Relaxed structures from a DFT study of O at the Σ11 (113)[1-10] symmetric tilt grain boundary in bcc Mo

They can include metastable forms and reference structures, such as a clean host or a free molecule. Learned potentials proposed many of the starting structures, and made any amorphous part.

A periodic cell (128 Mo and 1 O atoms), relaxed in r2SCAN:
129
Lattice="12.6031 0 0 0 12.6031 0 0 0 12.6031" pbc="T T T"
Mo 0.003 0.001 0.003
Mo 3.146 0.001 0.005
Mo 6.285 0.008 0.028
Mo 9.466 0.007 0.025
Mo 0.001 3.151 0.004
Mo 3.149 3.151 0.007
Mo 6.299 3.155 0.008
Mo 9.455 3.155 0.006
Mo 0.003 6.3 0.003
Mo 3.149 6.298 0.004
Mo 6.299 6.294 0.004
Mo 9.456 6.295 0.003
Mo 0.005 9.45 0.003
Mo 3.145 9.448 0.004
Mo 6.284 9.427 0.046
Mo 9.471 9.426 0.045
Mo 1.575 1.574 1.578
Mo 4.717 1.58 1.577
Mo 7.877 1.579 1.59
Mo 11.035 1.58 1.578
Mo 1.575 4.723 1.575
Mo 4.723 4.721 1.576
Mo 7.876 4.723 1.579
Mo 11.029 4.722 1.577
Mo 1.575 7.871 1.577
Mo 4.714 7.863 1.578
Mo 7.877 7.862 1.589
Mo 11.04 7.864 1.577
Mo 1.575 11.024 1.579
Mo 4.718 11.025 1.589
Mo 11.036 11.024 1.588
Mo 7.877 11.024 1.653
Mo 6.29 0.005 3.154
Mo 9.462 0.004 3.153
Mo -0.001 3.147 3.153
Mo 3.15 3.147 3.154
Mo 9.454 3.15 3.153
Mo 6.299 3.151 3.153
Mo 0 6.298 3.153
Mo 3.15 6.298 3.153
Mo 6.298 6.29 3.153
Mo 9.455 6.29 3.153
Mo 0.007 9.446 3.153
Mo 3.144 9.446 3.153
Mo 6.291 9.439 3.153
Mo 9.463 9.438 3.153
Mo 0.005 12.601 3.153
Mo 3.143 12.602 3.153
Mo 1.575 1.573 4.729
Mo 4.718 1.58 4.729
Mo 7.876 1.578 4.717
Mo 11.035 1.58 4.727
Mo 1.575 4.723 4.731
Mo 4.723 4.721 4.729
Mo 7.876 4.722 4.727
Mo 11.03 4.722 4.729
Mo 1.575 7.871 4.729
Mo 4.714 7.863 4.729
Mo 7.876 7.862 4.717
Mo 11.039 7.862 4.729
Mo 1.575 11.024 4.728
Mo 4.717 11.024 4.719
Mo 7.876 11.023 4.654
Mo 11.035 11.024 4.718
Mo 0.004 0 6.302
Mo 3.145 0 6.302
Mo 6.285 0.007 6.28
Mo 9.467 0.007 6.279
Mo -0.001 3.15 6.3
Mo 3.148 3.151 6.302
Mo 6.297 3.154 6.3
Mo 9.454 3.154 6.299
Mo 0.001 6.298 6.303
Mo 3.147 6.299 6.304
Mo 6.298 6.294 6.303
Mo 9.454 6.294 6.302
Mo 0.005 9.448 6.302
Mo 3.145 9.449 6.304
Mo 6.283 9.427 6.263
Mo 9.47 9.425 6.26
Mo 7.881 10.975 7.561
Mo 7.876 1.604 7.85
Mo 1.574 1.577 7.88
Mo 4.719 1.581 7.882
Mo 11.034 1.581 7.882
Mo 1.575 4.724 7.88
Mo 4.723 4.727 7.879
Mo 7.876 4.726 7.88
Mo 11.03 4.726 7.88
Mo 1.575 7.875 7.88
Mo 4.728 7.878 7.889
Mo 7.876 7.871 7.872
Mo 11.025 7.879 7.89
Mo 1.574 11.029 7.882
Mo 4.717 11.023 7.866
Mo 11.034 11.023 7.866
Mo 0 0 9.454
Mo 3.147 -0.001 9.456
Mo 6.263 0.045 9.457
Mo 9.485 0.041 9.451
Mo 0.001 3.152 9.454
Mo 3.147 3.153 9.456
Mo 6.301 3.155 9.456
Mo 9.451 3.155 9.454
Mo 0.001 6.3 9.454
Mo 3.15 6.3 9.456
Mo 6.306 6.297 9.456
Mo 9.448 6.295 9.454
Mo 6.27 9.418 9.456
Mo 9.487 9.415 9.454
Mo 0.006 9.456 9.454
Mo 3.145 9.456 9.455
O 7.869 11.345 9.456
Mo 1.575 1.578 11.03
Mo 4.719 1.581 11.027
Mo 11.033 1.581 11.028
Mo 1.575 4.724 11.029
Mo 4.723 4.727 11.029
Mo 7.876 4.726 11.029
Mo 11.03 4.726 11.03
Mo 1.576 7.875 11.029
Mo 4.728 7.88 11.02
Mo 7.877 7.872 11.037
Mo 11.025 7.878 11.02
Mo 1.575 11.029 11.027
Mo 4.718 11.023 11.044
Mo 11.034 11.023 11.044
Mo 7.877 1.605 11.059
Mo 7.874 10.975 11.349

A periodic cell (128 Mo and 1 O atoms), relaxed in r2SCAN:
129
Lattice="12.6031 0 0 0 12.6031 0 0 0 12.6031" pbc="T T T"
O 1.574 0.752 -0.001
Mo 6.31 3.149 -0.001
Mo 9.443 3.149 0
Mo 12.575 3.201 0
Mo 0 6.306 0
Mo 3.15 6.306 -0.001
Mo 6.302 6.3 -0.001
Mo 9.451 6.299 0
Mo 3.152 9.443 -0.001
Mo 6.309 9.442 -0.001
Mo 9.444 9.442 0
Mo 12.601 9.443 0
Mo 12.401 12.538 0.003
Mo 9.413 12.6 0.001
Mo 4.738 1.581 1.586
Mo 7.877 1.575 1.578
Mo 11.016 1.581 1.587
Mo 1.576 4.735 1.577
Mo 4.73 4.73 1.573
Mo 7.876 4.724 1.576
Mo 11.024 4.729 1.574
Mo 1.576 7.871 1.574
Mo 4.729 7.872 1.577
Mo 7.877 7.87 1.576
Mo 11.025 7.872 1.577
Mo 1.576 10.975 1.604
Mo 4.754 11.006 1.586
Mo 7.876 11.019 1.58
Mo 10.998 11.006 1.587
Mo 1.575 1.638 1.753
Mo 3.161 3.17 3.175
Mo 6.303 3.152 3.153
Mo 9.45 3.153 3.155
Mo 12.592 3.17 3.177
Mo 3.153 6.305 3.153
Mo 6.303 6.298 3.151
Mo 9.451 6.298 3.151
Mo 12.601 6.305 3.154
Mo 0.002 9.449 3.154
Mo 3.149 9.449 3.154
Mo 6.302 9.443 3.159
Mo 9.452 9.443 3.16
Mo 3.162 12.597 3.16
Mo 6.307 12.601 3.154
Mo 9.446 12.6 3.154
Mo 12.591 12.596 3.162
Mo 4.73 1.577 4.731
Mo 7.877 1.575 4.729
Mo 11.024 1.577 4.732
Mo 1.576 4.735 4.733
Mo 4.735 4.734 4.726
Mo 7.877 4.726 4.726
Mo 11.02 4.734 4.727
Mo 1.575 7.878 4.727
Mo 4.727 7.88 4.727
Mo 7.877 7.876 4.726
Mo 11.026 7.878 4.728
Mo 1.576 11.029 4.734
Mo 4.728 11.025 4.727
Mo 7.876 11.025 4.729
Mo 11.025 11.026 4.729
Mo 1.575 1.577 4.758
Mo 3.152 0 6.301
Mo 12.601 0 6.302
Mo 3.155 3.158 6.301
Mo 6.304 3.152 6.301
Mo 9.449 3.152 6.301
Mo 12.599 3.157 6.301
Mo -0.001 6.306 6.301
Mo 3.151 6.306 6.301
Mo 6.301 6.301 6.301
Mo 9.452 6.301 6.301
Mo 9.452 9.45 6.302
Mo -0.001 9.453 6.301
Mo 3.152 9.453 6.301
Mo 6.301 9.45 6.301
Mo 6.304 12.602 6.3
Mo 9.449 12.601 6.302
Mo 1.574 1.576 7.843
Mo 4.729 1.577 7.87
Mo 7.877 1.575 7.873
Mo 11.024 1.577 7.872
Mo 1.575 4.734 7.87
Mo 4.734 4.735 7.875
Mo 7.877 4.726 7.877
Mo 11.019 4.733 7.877
Mo 1.575 7.878 7.876
Mo 4.727 7.88 7.875
Mo 7.876 7.876 7.876
Mo 11.026 7.879 7.875
Mo 1.574 11.029 7.868
Mo 4.729 11.026 7.874
Mo 7.877 11.025 7.873
Mo 11.024 11.025 7.875
Mo 3.161 3.17 9.426
Mo 6.303 3.153 9.448
Mo 9.45 3.151 9.449
Mo 12.592 3.171 9.427
Mo 3.152 6.305 9.448
Mo 12.601 6.304 9.449
Mo 0.002 9.448 9.449
Mo 3.148 9.449 9.448
Mo 6.302 9.442 9.442
Mo 9.451 9.443 9.444
Mo 3.163 12.597 9.441
Mo 6.307 12.6 9.447
Mo 9.446 12.6 9.449
Mo 12.592 12.597 9.443
Mo 6.302 6.298 9.451
Mo 9.45 6.297 9.45
Mo 1.578 1.637 10.849
Mo 4.737 1.581 11.015
Mo 7.876 1.575 11.025
Mo 11.017 1.581 11.016
Mo 1.575 4.734 11.025
Mo 4.729 4.728 11.028
Mo 7.876 4.724 11.027
Mo 11.024 4.729 11.029
Mo 1.575 7.871 11.028
Mo 4.728 7.872 11.025
Mo 7.877 7.871 11.027
Mo 11.024 7.872 11.025
Mo 1.575 10.974 10.999
Mo 4.755 11.006 11.015
Mo 7.877 11.019 11.022
Mo 10.999 11.005 11.016
Mo 3.179 3.201 12.602
Mo 3.352 12.54 12.6
Mo 6.34 12.601 12.602

A periodic cell (127 Mo and 1 O atoms), relaxed in r2SCAN:
128
Lattice="12.6031 0 0 0 12.6031 0 0 0 12.6031" pbc="T T T"
Mo 3.158 0.001 0.04
Mo 6.303 0.001 0.004
Mo 9.45 0 0.041
Mo 0.003 3.156 0.04
Mo 6.303 3.153 0.006
Mo 0.002 6.303 0.005
Mo 3.154 6.302 0.006
Mo 9.452 6.302 0.005
Mo 0.002 9.447 0.041
Mo 6.304 9.452 0.005
Mo 1.576 1.577 1.579
Mo 4.732 1.577 1.585
Mo 7.872 1.577 1.583
Mo 11.028 1.578 1.581
Mo 1.577 4.733 1.583
Mo 4.727 4.726 1.582
Mo 7.879 4.726 1.583
Mo 11.029 4.733 1.582
Mo 1.578 7.872 1.582
Mo 4.727 7.878 1.582
Mo 7.88 7.879 1.583
Mo 11.028 7.871 1.584
Mo 1.576 11.028 1.58
Mo 4.733 11.028 1.583
Mo 7.872 11.027 1.585
Mo 11.027 11.027 1.581
Mo 0.001 0.001 3.097
Mo 3.145 3.144 3.14
Mo 9.46 3.146 3.142
Mo 6.303 6.302 3.147
Mo 3.147 9.459 3.141
Mo 9.46 9.459 3.141
Mo 3.149 0 3.155
Mo 6.303 0.001 3.158
Mo 9.456 0.001 3.155
Mo 0.002 3.148 3.155
Mo 6.303 3.154 3.158
Mo 0.002 6.302 3.159
Mo 3.154 6.302 3.158
Mo 9.451 6.302 3.158
Mo 0.002 9.456 3.155
Mo 6.303 9.45 3.158
Mo 1.576 1.575 4.727
Mo 4.725 1.575 4.732
Mo 7.879 1.575 4.731
Mo 11.028 1.576 4.728
Mo 1.576 4.725 4.732
Mo 4.726 4.726 4.734
Mo 7.878 4.727 4.735
Mo 11.029 4.725 4.73
Mo 1.576 7.878 4.73
Mo 4.726 7.878 4.734
Mo 7.878 7.877 4.734
Mo 11.029 7.878 4.731
Mo 1.576 11.027 4.728
Mo 4.726 11.028 4.73
Mo 7.88 11.029 4.732
Mo 11.029 11.028 4.727
Mo 0.002 0 6.243
Mo 3.153 0 6.304
Mo 6.302 0 6.307
Mo 9.452 0 6.303
Mo 0.001 3.153 6.304
Mo 3.155 3.154 6.298
Mo 6.303 3.154 6.31
Mo 9.45 3.154 6.3
Mo 0.001 6.302 6.308
Mo 3.155 6.301 6.31
Mo 6.302 6.302 6.301
Mo 9.451 6.302 6.31
Mo 3.156 9.449 6.299
Mo 6.303 9.45 6.309
Mo 9.451 9.45 6.298
Mo 0.001 9.451 6.303
Mo 1.582 1.582 7.872
Mo 4.727 1.574 7.887
Mo 7.878 1.574 7.886
Mo 11.022 1.582 7.872
Mo 1.575 4.726 7.886
Mo 4.726 4.725 7.886
Mo 7.878 4.726 7.886
Mo 11.029 4.726 7.885
Mo 1.575 7.876 7.885
Mo 4.728 7.878 7.886
Mo 7.878 7.877 7.886
Mo 11.031 7.877 7.887
Mo 1.583 11.02 7.873
Mo 4.727 11.029 7.885
Mo 7.879 11.029 7.888
Mo 11.022 11.021 7.873
Mo 0.002 0.001 9.277
Mo 6.303 6.302 9.444
Mo 3.148 0 9.461
Mo 6.303 0 9.461
Mo 9.459 0 9.461
Mo 0.001 3.146 9.461
Mo 3.142 3.14 9.465
Mo 6.303 3.15 9.461
Mo 9.464 3.141 9.467
Mo 0.001 6.302 9.46
Mo 3.151 6.302 9.461
Mo 9.456 6.302 9.461
Mo 0 9.458 9.461
Mo 3.142 9.462 9.465
Mo 6.303 9.454 9.461
Mo 9.464 9.462 9.465
Mo 4.72 1.575 11.036
Mo 7.886 1.573 11.035
Mo 1.575 4.718 11.034
Mo 4.724 4.723 11.036
Mo 7.882 4.723 11.036
Mo 11.031 4.718 11.034
Mo 1.575 7.886 11.034
Mo 4.724 7.88 11.037
Mo 7.882 7.88 11.036
Mo 11.031 7.886 11.036
Mo 4.721 11.029 11.034
Mo 7.888 11.029 11.036
Mo 1.539 1.537 11.088
Mo 11.066 1.539 11.091
Mo 1.54 11.064 11.091
Mo 11.071 11.068 11.092
O 0.002 0 11.307
Mo 3.142 3.14 12.599
Mo 9.465 3.141 12.6
Mo 6.303 6.302 12.599
Mo 3.143 9.464 12.6
Mo 9.465 9.462 12.598

A periodic cell (128 Mo and 1 O atoms), relaxed in r2SCAN:
129
Lattice="12.6031 0 0 0 12.6031 0 0 0 12.6031" pbc="T T T"
O 1.573 0.327 0.015
Mo 9.439 3.156 0
Mo 12.573 3.183 0
Mo 0 6.304 -0.001
Mo 9.377 12.601 0
Mo 12.285 12.551 -0.001
Mo 1.575 1.626 1.615
Mo 4.749 1.585 1.588
Mo 7.877 1.582 1.584
Mo 11.004 1.586 1.59
Mo 1.576 4.735 1.574
Mo 4.73 4.733 1.577
Mo 7.876 4.728 1.576
Mo 11.022 4.734 1.577
Mo 1.574 7.876 1.569
Mo 4.726 7.872 1.576
Mo 7.876 7.868 1.577
Mo 11.026 7.873 1.577
Mo 1.574 10.998 1.603
Mo 4.766 11.004 1.59
Mo 7.875 11.017 1.584
Mo 10.984 11.005 1.593
Mo 0.01 9.457 3.146
Mo 3.14 9.457 3.147
Mo 6.31 0 3.157
Mo 9.441 -0.001 3.158
Mo -0.001 3.16 3.157
Mo 3.148 3.161 3.157
Mo 6.301 3.158 3.157
Mo 9.451 3.159 3.158
Mo -0.001 6.305 3.153
Mo 3.149 6.306 3.152
Mo 6.3 6.3 3.152
Mo 9.452 6.3 3.151
Mo 6.3 9.442 3.161
Mo 9.451 9.441 3.161
Mo 3.163 12.602 3.156
Mo 12.586 12.601 3.159
Mo 1.575 1.578 4.728
Mo 4.727 1.578 4.729
Mo 7.875 1.576 4.731
Mo 11.025 1.579 4.73
Mo 1.575 4.731 4.728
Mo 4.729 4.729 4.726
Mo 7.876 4.725 4.725
Mo 11.024 4.73 4.727
Mo 1.574 7.878 4.725
Mo 4.726 7.878 4.726
Mo 7.876 7.876 4.725
Mo 11.025 7.877 4.728
Mo 1.575 11.034 4.73
Mo 4.726 11.027 4.729
Mo 7.875 11.024 4.731
Mo 11.026 11.028 4.73
Mo 0.002 0.004 6.301
Mo 3.147 0.004 6.3
Mo 6.302 -0.001 6.299
Mo 9.45 -0.001 6.301
Mo -0.001 3.156 6.301
Mo 3.149 3.156 6.301
Mo 6.3 3.152 6.3
Mo 9.451 3.152 6.3
Mo 0 6.303 6.301
Mo 3.149 6.302 6.3
Mo 6.298 6.301 6.3
Mo 9.454 6.301 6.3
Mo 6.3 9.45 6.299
Mo 9.452 9.449 6.3
Mo 0 9.453 6.299
Mo 3.15 9.453 6.3
Mo 1.574 1.577 7.876
Mo 4.726 1.577 7.871
Mo 7.877 1.576 7.869
Mo 11.026 1.578 7.872
Mo 1.575 4.73 7.874
Mo 4.728 4.729 7.875
Mo 7.877 4.725 7.876
Mo 11.024 4.728 7.876
Mo 1.574 7.877 7.875
Mo 4.726 7.877 7.873
Mo 7.876 7.876 7.875
Mo 11.025 7.876 7.874
Mo 1.574 11.034 7.869
Mo 4.726 11.026 7.87
Mo 7.876 11.024 7.868
Mo 11.025 11.026 7.87
Mo 6.311 -0.001 9.442
Mo 9.441 -0.001 9.443
Mo 0.001 3.159 9.446
Mo 3.147 3.159 9.445
Mo 6.301 3.158 9.443
Mo 9.451 3.157 9.444
Mo 0 6.304 9.449
Mo 3.15 6.304 9.448
Mo 6.3 6.299 9.449
Mo 9.452 6.299 9.448
Mo 6.301 9.44 9.438
Mo 9.452 9.441 9.439
Mo 3.164 12.6 9.443
Mo 12.589 12.6 9.446
Mo 0.009 9.456 9.453
Mo 3.141 9.456 9.452
Mo 1.576 1.617 10.996
Mo 4.75 1.584 11.01
Mo 7.876 1.582 11.017
Mo 11.003 1.585 11.012
Mo 1.575 4.731 11.027
Mo 4.729 4.732 11.023
Mo 7.876 4.727 11.025
Mo 11.023 4.732 11.024
Mo 1.573 7.872 11.031
Mo 4.726 7.872 11.023
Mo 7.876 7.868 11.024
Mo 11.025 7.872 11.023
Mo 1.574 10.989 10.991
Mo 4.768 11.003 11.006
Mo 7.876 11.017 11.016
Mo 10.983 11.003 11.008
Mo 3.178 3.183 12.602
Mo 6.312 3.156 12.601
Mo 3.149 6.304 12.601
Mo 6.302 6.301 12.602
Mo 9.45 6.3 12.602
Mo 3.156 9.449 12.601
Mo 6.312 9.441 12.601
Mo 9.44 9.441 12.602
Mo 12.596 9.45 12.601
Mo 3.467 12.553 12.596
Mo 6.375 12.602 12.601

A periodic cell (168 Mo and 1 O atoms), relaxed in r2SCAN with the first 24 atoms held:
169
Lattice="6.6838 7.3892 0 -6.6838 7.3892 0 0 0 27.1508" pbc="T T T"
Mo -1.114 4.393 0.204
Mo 3.342 4.393 0.204
Mo -5.57 7.175 0.159
Mo -1.114 7.175 0.159
Mo 3.342 7.175 0.159
Mo 1.114 11.782 0.204
Mo -1.114 1.754 0.411
Mo -3.342 9.143 0.411
Mo 1.114 9.143 0.411
Mo -3.342 6.43 1.465
Mo 1.114 6.43 1.465
Mo 5.57 6.43 1.465
Mo -3.342 3.718 1.669
Mo 1.114 3.717 1.669
Mo -1.114 11.107 1.669
Mo -5.57 8.432 25.178
Mo -1.114 8.432 25.178
Mo 3.342 8.432 25.178
Mo 1.114 3.627 25.896
Mo -1.114 11.016 25.896
Mo 3.342 11.016 25.896
Mo -3.342 6.364 26.037
Mo 1.114 6.364 26.037
Mo 5.57 6.364 26.037
Mo -5.573 8.522 2.281
Mo -1.117 8.523 2.28
Mo 3.338 8.522 2.281
Mo -1.117 5.722 2.748
Mo 3.338 5.722 2.748
Mo 1.111 13.111 2.748
Mo -1.118 3.079 3.084
Mo -3.347 10.468 3.084
Mo 1.109 10.469 3.084
Mo -3.347 7.799 3.653
Mo 1.109 7.799 3.653
Mo 5.565 7.798 3.654
Mo -3.348 5.054 4.142
Mo 1.107 5.054 4.142
Mo -1.12 12.442 4.14
Mo 1.11 2.415 4.566
Mo -1.12 9.804 4.567
Mo 3.337 9.805 4.564
Mo -5.577 7.099 5.067
Mo -1.121 7.1 5.065
Mo 3.336 7.099 5.065
Mo -1.121 4.415 5.541
Mo 3.335 4.413 5.543
Mo 1.105 11.802 5.541
Mo -1.122 1.748 5.993
Mo -3.352 9.135 5.992
Mo 1.106 9.136 5.989
Mo -3.35 6.442 6.479
Mo 1.106 6.44 6.476
Mo 5.562 6.439 6.475
Mo 1.106 3.75 6.958
Mo -3.351 3.751 6.959
Mo -1.123 11.138 6.955
Mo -5.58 8.453 7.435
Mo -1.125 8.454 7.433
Mo 3.332 8.455 7.429
Mo -1.125 5.759 7.92
Mo 3.333 5.754 7.917
Mo 1.104 13.145 7.919
Mo -1.125 3.085 8.377
Mo -3.352 10.472 8.38
Mo 1.105 10.475 8.373
Mo -3.352 7.798 8.844
Mo 1.096 7.8 8.834
Mo 5.562 7.798 8.837
Mo -3.362 5.085 9.345
Mo 1.104 5.08 9.345
Mo -1.123 12.468 9.341
Mo 1.106 2.448 9.784
Mo -1.127 9.842 9.785
Mo 3.326 9.834 9.784
Mo 3.332 7.095 10.23
Mo -5.585 7.095 10.25
Mo -1.129 7.096 10.252
Mo -1.139 4.421 10.798
Mo 3.337 4.423 10.86
Mo 1.096 11.809 10.857
Mo -1.126 1.777 11.196
Mo -3.358 9.161 11.183
Mo 1.1 9.167 11.166
Mo -3.388 6.371 11.614
Mo 1.141 6.398 11.58
Mo 5.558 6.35 11.578
Mo -3.376 3.756 12.275
Mo 1.144 3.78 12.266
Mo -1.119 11.186 12.298
Mo 3.328 8.407 12.444
Mo -5.596 8.444 12.461
Mo -1.125 8.484 12.465
Mo -1.21 5.859 13.227
Mo -1.241 2.919 13.743
Mo 5.569 7.547 13.735
Mo -3.366 7.644 13.775
Mo 1.135 7.648 13.755
Mo -3.299 10.409 13.778
Mo 1.114 10.401 13.754
Mo 1.151 13.014 13.828
O 0.069 4.439 13.907
Mo 3.348 5.65 13.946
Mo 3.359 8.373 15.043
Mo -1.099 8.33 15.061
Mo -5.573 8.369 15.055
Mo -3.343 3.701 15.23
Mo -1.092 11.073 15.232
Mo 1.21 3.642 15.339
Mo -3.321 6.28 15.895
Mo 1.151 6.292 15.919
Mo 5.593 6.278 15.898
Mo -1.104 1.676 16.335
Mo -3.305 9.062 16.349
Mo 1.125 9.081 16.332
Mo 3.387 4.316 16.687
Mo 1.131 11.718 16.657
Mo -1.116 4.321 16.757
Mo -5.546 6.993 17.247
Mo 3.342 6.991 17.237
Mo -1.09 6.986 17.27
Mo 1.141 2.337 17.75
Mo -1.088 9.739 17.737
Mo 3.345 9.736 17.729
Mo -3.332 4.99 18.166
Mo 1.137 4.983 18.18
Mo -1.094 12.384 18.164
Mo -3.324 7.695 18.68
Mo 1.129 7.699 18.68
Mo 5.582 7.699 18.673
Mo -1.103 2.991 19.134
Mo -3.322 10.374 19.148
Mo 1.129 10.379 19.14
Mo -1.098 5.66 19.606
Mo 3.358 5.654 19.586
Mo 1.125 13.043 19.584
Mo -5.564 8.35 20.076
Mo -1.099 8.351 20.077
Mo 3.357 8.351 20.068
Mo 1.127 3.652 20.565
Mo -1.101 11.042 20.56
Mo 3.35 11.042 20.557
Mo -3.332 6.336 21.039
Mo 1.127 6.338 21.04
Mo 5.578 6.335 21.035
Mo -1.106 1.649 21.527
Mo -3.331 9.038 21.528
Mo 1.124 9.04 21.526
Mo -1.106 4.312 21.976
Mo 3.351 4.314 21.978
Mo 1.121 11.703 21.978
Mo -5.563 6.988 22.432
Mo -1.106 6.989 22.44
Mo 3.349 6.988 22.434
Mo 1.122 2.32 22.943
Mo -1.107 9.708 22.944
Mo 3.349 9.708 22.941
Mo -3.338 4.942 23.391
Mo 1.119 4.943 23.393
Mo -1.11 12.332 23.391
Mo -3.339 7.7 23.837
Mo 1.118 7.702 23.837
Mo 5.574 7.701 23.834
Mo -1.112 2.979 24.48
Mo -3.34 10.368 24.479
Mo 1.117 10.369 24.478
Mo -1.111 5.623 24.77
Mo 3.345 5.625 24.77
Mo 1.117 13.014 24.771

A periodic cell (168 Mo and 1 O atoms), relaxed in r2SCAN with the first 24 atoms held:
169
Lattice="6.6838 7.3892 0 -6.6838 7.3892 0 0 0 27.1508" pbc="T T T"
Mo -1.114 4.393 0.204
Mo 3.342 4.393 0.204
Mo -5.57 7.175 0.159
Mo -1.114 7.175 0.159
Mo 3.342 7.175 0.159
Mo 1.114 11.782 0.204
Mo -1.114 1.754 0.411
Mo -3.342 9.143 0.411
Mo 1.114 9.143 0.411
Mo -3.342 6.43 1.465
Mo 1.114 6.43 1.465
Mo 5.57 6.43 1.465
Mo -3.342 3.718 1.669
Mo 1.114 3.717 1.669
Mo -1.114 11.107 1.669
Mo -5.57 8.432 25.178
Mo -1.114 8.432 25.178
Mo 3.342 8.432 25.178
Mo 1.114 3.627 25.896
Mo -1.114 11.016 25.896
Mo 3.342 11.016 25.896
Mo -3.342 6.364 26.037
Mo 1.114 6.364 26.037
Mo 5.57 6.364 26.037
Mo -5.57 8.526 2.278
Mo -1.114 8.529 2.276
Mo 3.342 8.525 2.278
Mo -1.115 5.727 2.745
Mo 3.342 5.727 2.748
Mo 1.112 13.116 2.747
Mo -1.115 3.085 3.079
Mo -3.343 10.476 3.082
Mo 1.113 10.476 3.082
Mo -3.343 7.809 3.648
Mo 1.115 7.808 3.649
Mo 5.57 7.805 3.653
Mo -3.343 5.063 4.141
Mo 1.113 5.063 4.14
Mo -1.115 12.452 4.144
Mo 1.114 2.422 4.565
Mo -1.113 9.815 4.564
Mo 3.342 9.812 4.566
Mo -5.569 7.11 5.066
Mo -1.114 7.118 5.054
Mo 3.341 7.11 5.066
Mo -1.115 4.427 5.535
Mo 3.343 4.425 5.541
Mo 1.112 11.815 5.541
Mo -1.114 1.756 5.984
Mo -3.342 9.154 5.985
Mo 1.113 9.154 5.985
Mo -3.342 6.458 6.469
Mo 1.116 6.458 6.469
Mo 5.571 6.451 6.476
Mo -3.345 3.764 6.956
Mo 1.118 3.765 6.956
Mo -1.114 11.155 6.965
Mo -5.571 8.469 7.435
Mo -1.113 8.481 7.428
Mo 3.344 8.469 7.435
Mo -1.113 5.788 7.879
Mo 3.345 5.773 7.924
Mo 1.112 13.161 7.925
Mo -1.113 3.102 8.354
Mo -3.34 10.498 8.383
Mo 1.116 10.498 8.383
Mo -3.342 7.834 8.822
Mo 1.116 7.833 8.822
Mo 5.571 7.814 8.829
Mo -3.349 5.108 9.326
Mo 1.121 5.108 9.326
Mo -1.113 12.496 9.349
Mo 1.111 2.48 9.796
Mo -1.113 9.87 9.807
Mo 3.348 9.869 9.796
Mo -5.562 7.114 10.249
Mo -1.112 7.137 10.213
Mo 3.337 7.115 10.249
Mo -1.112 4.496 10.68
Mo 3.338 4.428 10.901
Mo 1.121 11.817 10.902
Mo -1.112 1.759 11.147
Mo -3.348 9.197 11.191
Mo 1.123 9.198 11.193
Mo -3.397 6.41 11.547
Mo 1.171 6.408 11.547
Mo 5.572 6.355 11.58
Mo -3.29 3.789 12.315
Mo 1.068 3.79 12.316
Mo -1.112 11.168 12.33
Mo -1.113 8.405 12.454
Mo -5.598 8.468 12.467
Mo 3.373 8.467 12.467
O -1.117 4.515 12.738
Mo -3.363 7.639 13.715
Mo 1.14 7.641 13.714
Mo 5.574 7.561 13.736
Mo -3.357 10.4 13.781
Mo 1.132 10.399 13.782
Mo -1.112 2.845 13.948
Mo 3.295 5.631 14.025
Mo 1.164 13.019 14.018
Mo -1.113 5.7 14.371
Mo -1.111 8.364 15.047
Mo -5.562 8.312 15.062
Mo 3.342 8.312 15.062
Mo -1.112 11.066 15.248
Mo 1.137 3.619 15.295
Mo 3.322 11.009 15.295
Mo 5.572 6.241 15.89
Mo -3.33 6.261 15.871
Mo 1.106 6.261 15.87
Mo -3.334 9.042 16.348
Mo 1.111 9.042 16.348
Mo -1.112 1.627 16.365
Mo -1.111 4.297 16.712
Mo 3.344 4.301 16.684
Mo 1.116 11.69 16.684
Mo -5.562 6.968 17.259
Mo -1.112 6.995 17.288
Mo 3.338 6.967 17.259
Mo -1.111 9.718 17.741
Mo 1.119 2.318 17.752
Mo 3.343 9.708 17.752
Mo -3.338 4.967 18.172
Mo 1.112 4.968 18.173
Mo -1.113 12.357 18.17
Mo -3.339 7.673 18.674
Mo 1.114 7.673 18.674
Mo 5.571 7.664 18.675
Mo -3.339 10.361 19.145
Mo 1.114 10.361 19.145
Mo -1.112 2.966 19.154
Mo -1.113 5.639 19.602
Mo 3.343 5.636 19.595
Mo 1.115 13.025 19.595
Mo -5.566 8.333 20.083
Mo -1.113 8.342 20.091
Mo 3.339 8.333 20.083
Mo 1.116 3.637 20.566
Mo -1.113 11.026 20.562
Mo 3.342 11.026 20.565
Mo -3.34 6.322 21.041
Mo 1.113 6.322 21.041
Mo 5.57 6.321 21.04
Mo -1.112 1.635 21.523
Mo -3.341 9.025 21.525
Mo 1.116 9.025 21.526
Mo -1.114 4.302 21.986
Mo 3.342 4.302 21.981
Mo 1.114 11.692 21.981
Mo -5.569 6.979 22.437
Mo -1.113 6.978 22.439
Mo 3.343 6.979 22.438
Mo 1.115 2.311 22.948
Mo -1.113 9.702 22.949
Mo 3.342 9.7 22.947
Mo -3.342 4.935 23.394
Mo 1.115 4.936 23.394
Mo -1.114 12.325 23.394
Mo -3.342 7.694 23.837
Mo 1.115 7.695 23.837
Mo 5.57 7.694 23.838
Mo -1.114 2.973 24.475
Mo -3.343 10.362 24.477
Mo 1.114 10.363 24.478
Mo -1.113 5.621 24.775
Mo 3.343 5.62 24.772
Mo 1.115 13.009 24.773
